Relaxed structures from a DFT study of InMe3 adsorbed on Mo(110), with half a layer of O in threefold hollows (2×1)

They can include metastable forms and reference structures, such as a clean host or a free molecule. Learned potentials proposed many of the starting structures, and made any amorphous part.

A slab (C3H9InMo64O8), relaxed in rev-vdW-DF2 with the first 32 atoms held:
85
Lattice="10.9054 0 0 -3.6351 10.2817 0 0 0 29.0377" pbc="T T F"
Mo 0.909 1.286 5.007
Mo 3.635 1.286 5.007
Mo 6.361 1.286 5.007
Mo 9.088 1.286 5.007
Mo 0 3.856 5.007
Mo 2.727 3.856 5.007
Mo 5.453 3.856 5.007
Mo 8.179 3.856 5.007
Mo -0.909 6.426 5.007
Mo 1.817 6.426 5.007
Mo 4.544 6.426 5.007
Mo 7.27 6.426 5.007
Mo -1.817 8.997 5.007
Mo 0.909 8.997 5.007
Mo 3.635 8.997 5.007
Mo 6.361 8.997 5.007
Mo 0 0 7.232
Mo 2.727 0 7.232
Mo 5.453 0 7.232
Mo 8.179 0 7.232
Mo -0.909 2.57 7.232
Mo 1.817 2.57 7.232
Mo 4.544 2.57 7.232
Mo 7.27 2.57 7.232
Mo -1.817 5.141 7.232
Mo 0.909 5.141 7.232
Mo 3.635 5.141 7.232
Mo 6.361 5.141 7.232
Mo -2.727 7.711 7.232
Mo 0 7.711 7.232
Mo 2.727 7.711 7.232
Mo 5.453 7.711 7.232
Mo 9.071 1.304 9.427
Mo 8.165 3.88 9.421
Mo 7.256 6.444 9.426
Mo 0.897 9.009 9.447
Mo 6.334 9.009 9.42
Mo 0.888 1.285 9.475
Mo 3.623 1.307 9.459
Mo 6.355 1.317 9.486
Mo 2.725 3.849 9.478
Mo -0.001 3.853 9.477
Mo 5.445 3.876 9.51
Mo -0.916 6.429 9.478
Mo 1.803 6.445 9.453
Mo 4.534 6.438 9.497
Mo -1.818 9.001 9.477
Mo 3.622 9.011 9.506
Mo 10.778 0.097 11.621
Mo 9.895 2.676 11.62
Mo 8.985 5.251 11.626
Mo 8.058 7.805 11.625
Mo 5.302 0.071 11.677
Mo 7.278 2.543 11.678
Mo 0.874 5.107 11.675
Mo 6.38 5.102 11.693
Mo 3.54 5.272 11.688
Mo -0.014 7.705 11.704
Mo 5.473 7.68 11.683
Mo 2.616 7.803 11.728
Mo 4.539 10.243 11.684
Mo -0.972 10.259 11.662
Mo 1.858 2.572 11.764
Mo 4.432 2.567 11.777
O 1.265 0.867 12.84
O 6.83 0.939 12.841
O -1.448 8.634 12.828
O 0.362 3.454 12.863
O 5.936 3.491 12.866
O -0.504 6.044 12.878
O 5.05 6.043 12.885
O 4.181 8.63 12.88
C 1.487 8.74 13.557
H 1.281 9.853 13.67
C 3.339 2.743 13.752
H 0.571 8.322 14.016
H 2.288 2.683 14.09
In 2.223 5.863 14.116
H 3.826 1.841 14.175
H 3.814 3.624 14.217
H 2.325 8.601 14.262
C 1.837 6.138 16.225
H 0.811 6.512 16.333
H 2.552 6.863 16.633
H 1.941 5.175 16.738

A slab (C3H9InMo64O8), relaxed in vdW-DF2 with the first 32 atoms held:
85
Lattice="11.1831 0 0 -3.7277 10.5435 0 0 0 29.7772" pbc="T T F"
Mo 0.932 1.318 5.134
Mo 3.727 1.318 5.134
Mo 6.523 1.318 5.134
Mo 9.319 1.318 5.134
Mo 0 3.954 5.134
Mo 2.796 3.954 5.134
Mo 5.592 3.954 5.134
Mo 8.387 3.954 5.134
Mo -0.932 6.59 5.134
Mo 1.864 6.59 5.134
Mo 4.66 6.59 5.134
Mo 7.456 6.59 5.134
Mo -1.864 9.226 5.134
Mo 0.932 9.226 5.134
Mo 3.727 9.226 5.134
Mo 6.523 9.226 5.134
Mo 0 0 7.417
Mo 2.796 0 7.417
Mo 5.592 0 7.417
Mo 8.387 0 7.417
Mo -0.932 2.636 7.417
Mo 1.864 2.636 7.417
Mo 4.66 2.636 7.417
Mo 7.456 2.636 7.417
Mo -1.864 5.272 7.417
Mo 0.932 5.272 7.417
Mo 3.727 5.272 7.417
Mo 6.523 5.272 7.417
Mo -2.796 7.907 7.417
Mo 0 7.907 7.417
Mo 2.796 7.907 7.417
Mo 5.592 7.907 7.417
Mo 0.917 1.321 9.718
Mo 3.716 1.341 9.697
Mo 6.51 1.35 9.74
Mo 9.302 1.341 9.668
Mo 2.804 3.946 9.728
Mo 0.004 3.952 9.728
Mo 8.372 3.977 9.66
Mo -0.935 6.591 9.723
Mo 1.852 6.606 9.693
Mo 4.657 6.611 9.73
Mo 7.442 6.613 9.664
Mo -1.861 9.23 9.717
Mo 0.924 9.237 9.689
Mo 6.497 9.244 9.655
Mo 5.587 3.981 9.755
Mo 3.718 9.236 9.753
Mo 11.032 0.086 11.911
Mo 10.124 2.742 11.924
Mo 9.19 5.371 11.921
Mo 8.246 7.997 11.917
Mo 5.419 0.084 11.962
Mo 7.479 2.606 11.987
Mo 0.917 5.231 11.989
Mo 6.549 5.219 11.991
Mo 3.588 5.426 11.988
Mo -0.005 7.879 11.991
Mo 5.625 7.866 11.978
Mo 2.659 7.975 12.039
Mo -0.979 10.495 11.958
Mo 4.675 10.499 11.986
Mo 1.921 2.612 12.056
Mo 4.523 2.597 12.111
O 1.284 0.868 13.123
O 6.991 0.951 13.132
O -1.481 8.831 13.119
O 0.379 3.526 13.154
O 6.078 3.578 13.171
O -0.532 6.177 13.163
O 5.184 6.202 13.184
O 4.271 8.847 13.165
C 1.565 8.845 14.003
H 1.453 9.939 14.141
C 3.488 2.666 14.2
H 0.643 8.426 14.417
H 2.436 2.658 14.502
H 3.92 1.741 14.602
In 2.421 5.801 14.623
H 3.998 3.508 14.674
H 2.399 8.6 14.667
C 2.082 6.105 16.809
H 1.088 6.535 16.927
H 2.844 6.787 17.183
H 2.147 5.141 17.308
